Relaxed structures from a DFT study of interstitial H in a stack of monoclinic ZrO2(010) between TiN(001) electrodes

They can include metastable forms and reference structures, such as a clean host or a free molecule. Learned potentials proposed many of the starting structures, and made any amorphous part.

A periodic cell (HN60O112Ti60Zr56, net moment 0.4 μB), relaxed in HSE06:
289
Lattice="10.6607 0 0 3.6445 10.1684 0 0.1102 0.0105 29.9772" pbc="T T T"
Ti 1.451 3.161 0.031
N 5.93 4.335 0.049
Ti 10.318 5.656 0.049
N 8.276 6.014 0.026
Ti 6.24 6.419 0.044
N 13.043 9.382 0.033
Ti 3.248 0.478 0.101
Ti 9.632 1.288 0.079
N 7.663 1.783 0.08
Ti 5.677 2.297 0.055
Ti 3.878 4.792 0.073
N 12.403 5.158 0.068
Ti 12.682 7.283 0.057
N 10.657 7.691 0.069
Ti 8.614 8.041 0.081
N 6.518 8.579 0.093
Ti 4.441 8.875 0.067
Ti 11.004 9.769 0.093
Ti 7.944 3.95 0.151
Ti 10.062 3.471 2.043
Ti 5.258 0.079 2.112
N 3.201 0.521 2.11
Ti 1.143 0.916 2.084
N 9.722 1.35 2.113
N 5.583 2.22 2.107
Ti 3.499 2.651 2.107
N 1.453 3.051 2.096
N 7.978 3.906 2.129
N 3.824 4.759 2.117
Ti 12.41 5.176 2.143
N 10.345 5.592 2.119
N 6.206 6.449 2.111
Ti 4.132 6.874 2.148
N 12.729 7.292 2.122
N 8.597 8.143 2.129
Ti 6.524 8.578 2.143
N 4.449 8.985 2.112
Ti 13.042 9.416 2.131
N 10.984 9.82 2.138
Ti 7.655 1.786 2.171
Ti 5.881 4.332 2.154
Ti 8.277 6.046 2.183
Ti 10.672 7.679 2.167
N 5.26 0.102 4.207
Ti 3.186 0.539 4.167
N 1.123 0.944 4.194
Ti 9.714 1.381 4.208
N 7.645 1.792 4.233
Ti 5.583 2.235 4.213
N 3.505 2.643 4.194
Ti 1.423 3.064 4.247
N 10.03 3.485 4.227
Ti 7.973 3.896 4.225
N 5.893 4.335 4.233
Ti 3.817 4.756 4.2
N 12.408 5.18 4.234
Ti 10.347 5.572 4.243
N 8.274 6.029 4.237
Ti 6.197 6.438 4.23
N 4.136 6.878 4.215
Ti 12.723 7.305 4.239
Ti 8.597 8.15 4.232
N 6.521 8.576 4.215
Ti 4.427 9.009 4.224
N 13.043 9.418 4.242
Ti 11.003 9.845 4.244
N 10.653 7.723 4.254
Ti 5.243 0.113 6.279
N 3.18 0.531 6.309
Ti 1.119 0.978 6.287
N 9.704 1.379 6.331
Ti 7.627 1.774 6.291
N 5.57 2.224 6.338
Ti 3.5 2.62 6.266
N 1.433 3.073 6.317
N 7.952 3.907 6.31
Ti 5.887 4.365 6.348
N 3.821 4.769 6.293
N 10.34 5.611 6.326
Ti 8.282 6.039 6.284
N 6.201 6.471 6.303
Ti 4.124 6.897 6.267
N 12.721 7.307 6.325
N 8.577 8.159 6.321
Ti 6.527 8.575 6.308
N 4.448 9.013 6.317
N 10.961 9.848 6.327
Ti 10.02 3.508 6.415
Ti 12.417 5.189 6.363
Ti 10.631 7.725 6.371
Ti 13.033 9.422 6.379
Ti 1.52 2.985 8.342
Ti 3.872 4.788 8.328
Ti 6.183 6.508 8.348
N 4.132 6.91 8.344
N 5.231 0.113 8.382
Ti 3.198 0.553 8.426
N 1.1 0.993 8.378
Ti 9.688 1.372 8.369
N 7.611 1.778 8.433
Ti 5.513 2.176 8.405
N 3.501 2.645 8.357
Ti 7.896 3.88 8.351
Ti 10.247 5.613 8.367
N 8.279 6.021 8.361
Ti 12.823 7.358 8.361
Ti 8.487 8.217 8.359
Ti 4.512 9.022 8.354
Ti 10.885 9.923 8.352
N 10.007 3.493 8.541
N 5.887 4.354 8.462
N 12.425 5.22 8.486
N 10.617 7.738 8.494
N 6.501 8.599 8.502
N 13.054 9.45 8.549
O 3.016 0.449 10.384
O 1.409 3.187 10.444
O 3.898 4.783 10.386
O 6.226 6.524 10.397
O 11.033 9.75 10.44
O 7.87 3.701 10.524
O 8.443 8.185 10.542
O 4.481 9.057 10.453
O 9.49 1.432 10.635
O 5.645 2.376 10.574
O 10.493 5.579 10.642
O 12.609 7.418 10.612
Zr 10.356 7.727 10.648
Zr 9.874 3.56 10.691
Zr 5.895 4.549 10.665
Zr 2.039 5.3 10.654
Zr 13.225 9.457 10.774
Zr 6.434 8.486 10.977
Zr 7.237 1.496 11.288
Zr 1.845 1.474 11.586
O 10.829 3.077 12.62
O 0.545 0.403 12.749
O 5.471 4.751 12.719
O 6.772 9.861 12.74
O 12.272 10.003 12.674
O 6.017 0.568 12.8
O 2.438 5.306 12.762
O 5.37 7.614 12.776
O 10.519 7.69 12.764
O 8.245 5.297 12.902
O 2.848 2.41 13.007
O 7.978 2.504 12.986
Zr 9.696 1.485 13.67
Zr 4.159 6.158 13.711
Zr 4.404 1.244 13.808
Zr 9.409 6.42 13.959
Zr 1.455 3.909 14.089
Zr 6.936 4.203 14.051
Zr 10.821 9.37 14.057
Zr 5.461 9.155 14.171
O 3.779 7.968 14.729
O 4.935 2.927 14.778
O 9.062 8.201 14.789
O 10.827 5.407 15.018
O 10.277 2.885 15.068
O 8.619 0.426 15.193
O 5.456 5.434 15.218
O 3.31 0.344 15.287
O 2.82 5.314 15.26
O 0.656 0.271 15.388
O 5.958 0.375 15.395
O 8.102 5.475 15.411
O 11.79 8.073 15.532
O 2.21 2.899 15.614
O 7.484 3.012 15.663
O 6.476 8.063 15.659
Zr 13.52 9.133 16.238
Zr 3.983 3.934 16.291
Zr 9.222 3.945 16.407
Zr 8.199 9.162 16.379
Zr 11.935 6.348 16.707
Zr 1.949 1.213 16.82
Zr 7.283 1.291 16.784
Zr 6.552 6.349 16.81
O 2.914 7.421 17.393
O 3.73 2.286 17.502
O 8.24 7.452 17.505
O 9.002 2.321 17.587
O 10.448 5.015 17.705
O 5.099 4.962 17.792
O 12.154 10.033 17.817
O 2.431 4.971 17.921
O 4.155 10.011 17.879
O 9.5 10.028 17.905
O 7.77 4.963 17.965
O 6.82 10.039 17.961
O 1.017 2.339 18.203
O 6.337 2.352 18.235
O 10.951 7.424 18.242
O 5.552 7.402 18.294
Zr 3.825 6.347 18.934
Zr 9.212 6.326 18.947
Zr 9.988 1.198 18.964
Zr 4.642 1.267 19.017
Zr 10.878 9.181 19.305
Zr 6.45 4.081 19.388
Zr 11.816 4.05 19.364
Zr 5.551 9.129 19.429
O 10.076 2.942 20.089
O 4.717 2.998 20.104
O 3.785 8.066 20.096
O 9.295 8.032 20.176
O 10.595 5.453 20.349
O 8.701 0.199 20.372
O 3.4 0.349 20.539
O 6.056 0.352 20.511
O 7.898 5.447 20.451
O 2.552 5.47 20.46
O 5.215 5.452 20.494
O 0.722 0.35 20.557
O 7.362 2.935 20.803
O 2.08 2.979 20.814
H 11.882 8.008 20.803
O 6.562 8.073 20.849
Zr 9.069 3.981 21.497
Zr 3.763 4.076 21.541
Zr 8.276 9.114 21.596
Zr 13.548 9.168 21.629
Zr 11.759 6.271 22.009
Zr 6.466 6.377 22.013
Zr 1.99 1.279 22.059
Zr 7.219 1.312 22.076
O 3.681 2.427 22.729
O 13.362 7.438 22.688
O 8.949 2.343 22.784
O 10.316 4.964 22.774
O 8.073 7.483 22.833
O 5.738 0.015 23.044
O 12.02 9.992 22.994
O 2.34 4.936 23.144
O 5.019 4.971 23.072
O 7.663 4.961 23.057
O 4.054 10.082 23.087
O 10.701 7.498 23.239
O 5.305 7.488 23.306
O 3.081 0.064 23.406
O 0.956 2.391 23.373
O 6.302 2.445 23.517
Zr 9.221 6.142 24.052
Zr 3.719 6.31 24.184
Zr 9.935 1.298 24.309
Zr 4.637 1.501 24.314
Zr 5.375 9.079 24.581
Zr 10.731 9.233 24.556
Zr 1.443 3.76 24.739
Zr 6.326 4.324 24.667
O 10.75 5.235 25.21
O 8.541 0.481 25.504
O 5.642 0.157 25.635
O 2.835 2.485 25.559
O 10.375 2.816 25.644
O 7.884 5.391 25.586
O 5.167 5.679 25.578
O 9.587 7.49 25.623
O 3.931 7.86 25.563
O 0.682 0.298 25.735
O 5.219 2.98 25.691
O 12.028 8.251 25.705
O 2.49 5.556 25.759
O 6.786 8.505 25.813
Zr 11.452 6.529 26.55
Zr 7.719 7.128 26.774
Zr 12.96 9.474 27.131
Zr 4.261 6.698 27.326
Zr 3.867 2.908 27.378
Zr 5.551 0.097 27.735
Zr 1.391 0.725 27.713
Zr 10.198 3.404 27.684
O 3.424 0.751 27.811
O 9.962 1.262 27.937
O 1.551 2.909 27.917
O 10.397 5.436 27.919
O 12.922 7.353 27.899
O 5.626 2.116 28.046
O 3.945 4.791 27.993
O 6.2 6.601 27.972
O 4.328 8.98 27.957
O 11.165 9.78 27.987
O 8.685 8.287 28.053
N 1.276 0.896 29.91
N 3.631 2.68 29.943
N 10.151 3.458 29.908
N 4.245 6.865 29.932
N 5.404 0.09 29.967

A periodic cell (N60O112Ti60Zr56, net moment 1.4 μB), relaxed in HSE06:
288
Lattice="10.6607 0 0 3.6445 10.1684 0 0.1102 0.0105 29.9772" pbc="T T T"
Ti 1.448 3.159 0.032
N 5.93 4.334 0.05
Ti 10.318 5.654 0.05
N 8.276 6.014 0.026
Ti 6.239 6.418 0.043
N 13.044 9.38 0.034
Ti 3.249 0.478 0.102
Ti 9.632 1.288 0.08
N 7.663 1.783 0.08
Ti 5.679 2.297 0.055
Ti 3.877 4.792 0.074
N 12.403 5.157 0.068
Ti 12.682 7.283 0.055
N 10.657 7.69 0.069
Ti 8.613 8.04 0.081
N 6.519 8.577 0.093
Ti 4.44 8.874 0.069
Ti 11.005 9.769 0.094
Ti 7.944 3.95 0.156
Ti 10.064 3.47 2.042
Ti 5.258 0.077 2.113
N 3.201 0.52 2.11
Ti 1.143 0.915 2.084
N 9.722 1.349 2.114
N 5.583 2.219 2.107
Ti 3.499 2.65 2.106
N 1.453 3.051 2.097
N 7.979 3.906 2.13
N 3.823 4.759 2.117
Ti 12.411 5.175 2.144
N 10.345 5.591 2.119
N 6.206 6.448 2.111
Ti 4.132 6.873 2.148
N 12.729 7.291 2.122
N 8.598 8.143 2.129
Ti 6.524 8.577 2.143
N 4.45 8.984 2.113
Ti 13.042 9.414 2.132
N 10.984 9.819 2.138
Ti 7.654 1.783 2.173
Ti 5.878 4.333 2.155
Ti 8.277 6.047 2.184
Ti 10.673 7.679 2.167
N 5.261 0.101 4.207
Ti 3.186 0.539 4.167
N 1.123 0.943 4.194
Ti 9.714 1.381 4.209
N 7.645 1.791 4.234
Ti 5.583 2.235 4.214
N 3.505 2.643 4.194
Ti 1.422 3.064 4.248
N 10.031 3.484 4.227
Ti 7.973 3.896 4.225
N 5.893 4.334 4.234
Ti 3.818 4.755 4.198
N 12.408 5.179 4.235
Ti 10.347 5.572 4.242
N 8.274 6.028 4.238
Ti 6.197 6.438 4.231
N 4.136 6.878 4.215
Ti 12.723 7.304 4.242
Ti 8.597 8.149 4.232
N 6.521 8.575 4.216
Ti 4.427 9.008 4.224
N 13.043 9.418 4.243
Ti 11.004 9.844 4.244
N 10.653 7.723 4.254
Ti 5.244 0.113 6.279
N 3.18 0.53 6.309
Ti 1.12 0.979 6.288
N 9.705 1.379 6.331
Ti 7.628 1.773 6.291
N 5.57 2.224 6.339
Ti 3.499 2.62 6.267
N 1.433 3.073 6.317
N 7.952 3.906 6.311
Ti 5.886 4.364 6.349
N 3.821 4.768 6.293
N 10.34 5.61 6.326
Ti 8.283 6.038 6.284
N 6.201 6.47 6.303
Ti 4.124 6.896 6.268
N 12.721 7.307 6.326
N 8.578 8.159 6.322
Ti 6.526 8.575 6.308
N 4.448 9.013 6.317
N 10.961 9.848 6.327
Ti 10.021 3.507 6.415
Ti 12.417 5.186 6.363
Ti 10.631 7.723 6.372
Ti 13.033 9.423 6.379
Ti 1.521 2.985 8.342
Ti 3.873 4.787 8.329
Ti 6.181 6.508 8.348
N 4.132 6.91 8.345
N 5.232 0.112 8.382
Ti 3.198 0.553 8.426
N 1.1 0.992 8.38
Ti 9.688 1.37 8.369
N 7.611 1.777 8.433
Ti 5.513 2.175 8.405
N 3.501 2.644 8.357
Ti 7.895 3.879 8.352
Ti 10.247 5.614 8.367
N 8.279 6.021 8.362
Ti 12.824 7.358 8.36
Ti 8.487 8.218 8.359
Ti 4.512 9.023 8.354
Ti 10.885 9.923 8.353
N 10.007 3.493 8.542
N 5.887 4.354 8.462
N 12.425 5.22 8.486
N 10.617 7.738 8.494
N 6.501 8.599 8.503
N 13.054 9.448 8.549
O 3.017 0.448 10.384
O 1.409 3.187 10.444
O 3.898 4.783 10.387
O 6.227 6.523 10.397
O 11.033 9.749 10.44
O 7.87 3.701 10.524
O 8.443 8.184 10.542
O 4.481 9.057 10.454
O 9.49 1.431 10.635
O 5.645 2.376 10.573
O 10.493 5.579 10.642
O 12.609 7.418 10.611
Zr 10.356 7.727 10.648
Zr 9.874 3.559 10.691
Zr 5.895 4.549 10.664
Zr 2.039 5.299 10.654
Zr 13.225 9.457 10.775
Zr 6.434 8.485 10.977
Zr 7.236 1.496 11.287
Zr 1.845 1.473 11.586
O 10.828 3.078 12.62
O 0.545 0.403 12.749
O 5.47 4.751 12.719
O 6.773 9.86 12.741
O 12.272 10.002 12.673
O 6.016 0.568 12.8
O 2.438 5.305 12.762
O 5.372 7.613 12.777
O 10.519 7.69 12.764
O 8.245 5.297 12.903
O 2.847 2.41 13.007
O 7.977 2.503 12.985
Zr 9.696 1.485 13.668
Zr 4.159 6.157 13.711
Zr 4.404 1.245 13.809
Zr 9.41 6.419 13.959
Zr 1.455 3.908 14.088
Zr 6.936 4.205 14.051
Zr 10.82 9.371 14.056
Zr 5.461 9.155 14.171
O 3.778 7.968 14.726
O 4.934 2.926 14.78
O 9.062 8.2 14.79
O 10.827 5.406 15.017
O 10.277 2.883 15.069
O 8.618 0.427 15.19
O 5.456 5.434 15.218
O 3.309 0.344 15.287
O 2.82 5.314 15.26
O 0.656 0.27 15.388
O 5.956 0.375 15.394
O 8.103 5.476 15.412
O 11.789 8.073 15.532
O 2.21 2.899 15.614
O 7.484 3.012 15.661
O 6.476 8.062 15.66
Zr 13.518 9.132 16.236
Zr 3.982 3.935 16.293
Zr 9.223 3.944 16.407
Zr 8.197 9.161 16.378
Zr 11.936 6.347 16.706
Zr 1.948 1.212 16.818
Zr 7.281 1.294 16.78
Zr 6.551 6.349 16.813
O 2.915 7.42 17.389
O 3.725 2.288 17.506
O 8.24 7.455 17.513
O 9 2.322 17.59
O 10.447 5.014 17.703
O 5.098 4.963 17.793
O 12.153 10.037 17.809
O 2.429 4.97 17.919
O 4.154 10.009 17.879
O 9.494 10.028 17.902
O 7.77 4.963 17.965
O 6.818 10.04 17.963
O 1.011 2.336 18.2
O 6.334 2.353 18.232
O 10.96 7.419 18.248
O 5.549 7.403 18.293
Zr 3.821 6.349 18.935
Zr 9.215 6.323 18.948
Zr 9.987 1.192 18.963
Zr 4.64 1.269 19.019
Zr 10.876 9.187 19.295
Zr 11.816 4.045 19.362
Zr 6.449 4.081 19.387
Zr 5.553 9.129 19.429
O 10.076 2.932 20.093
O 4.718 2.999 20.105
O 3.782 8.066 20.097
O 9.324 8.021 20.195
O 10.593 5.443 20.345
O 8.704 0.155 20.366
O 7.897 5.446 20.449
O 3.406 0.347 20.544
O 6.058 0.354 20.508
O 2.549 5.469 20.458
O 5.213 5.454 20.492
O 0.73 0.354 20.557
O 7.364 2.929 20.797
O 2.083 2.978 20.811
O 6.574 8.07 20.838
Zr 9.067 3.979 21.494
Zr 3.762 4.081 21.54
Zr 8.285 9.112 21.594
Zr 13.568 9.173 21.638
Zr 11.752 6.267 22.005
Zr 6.463 6.381 22.012
Zr 1.994 1.284 22.063
Zr 7.217 1.313 22.08
O 3.682 2.433 22.73
O 13.35 7.438 22.672
O 8.946 2.347 22.785
O 10.304 4.968 22.772
O 8.064 7.489 22.839
O 5.737 0.018 23.044
O 12.024 10.004 23.003
O 2.339 4.937 23.144
O 5.016 4.979 23.069
O 7.657 4.965 23.054
O 4.06 10.094 23.099
O 10.693 7.508 23.229
O 5.294 7.501 23.294
O 3.082 0.072 23.416
O 0.955 2.4 23.372
O 6.299 2.449 23.514
Zr 9.217 6.147 24.05
Zr 3.713 6.317 24.178
Zr 9.934 1.304 24.312
Zr 4.635 1.504 24.317
Zr 5.376 9.083 24.585
Zr 10.732 9.236 24.554
Zr 1.448 3.763 24.74
Zr 6.324 4.329 24.665
O 10.754 5.243 25.201
O 8.543 0.486 25.51
O 5.643 0.16 25.634
O 2.839 2.487 25.559
O 10.379 2.823 25.646
O 7.883 5.391 25.584
O 5.166 5.687 25.572
O 9.586 7.492 25.623
O 3.928 7.865 25.56
O 0.683 0.302 25.739
O 5.222 2.985 25.692
O 12.029 8.252 25.702
O 2.492 5.561 25.759
O 6.785 8.503 25.816
Zr 11.449 6.531 26.549
Zr 7.719 7.127 26.776
Zr 12.962 9.475 27.129
Zr 4.258 6.698 27.321
Zr 3.869 2.908 27.38
Zr 5.553 0.095 27.734
Zr 1.394 0.722 27.717
Zr 10.205 3.4 27.686
O 3.426 0.75 27.81
O 9.963 1.262 27.939
O 1.554 2.909 27.916
O 10.396 5.434 27.915
O 12.921 7.353 27.898
O 5.628 2.115 28.046
O 3.945 4.791 27.991
O 6.198 6.598 27.971
O 4.329 8.977 27.957
O 11.166 9.778 27.987
O 8.686 8.286 28.053
N 1.276 0.896 29.911
N 3.632 2.679 29.943
N 10.15 3.457 29.909
N 4.245 6.864 29.934
N 5.405 0.089 29.967
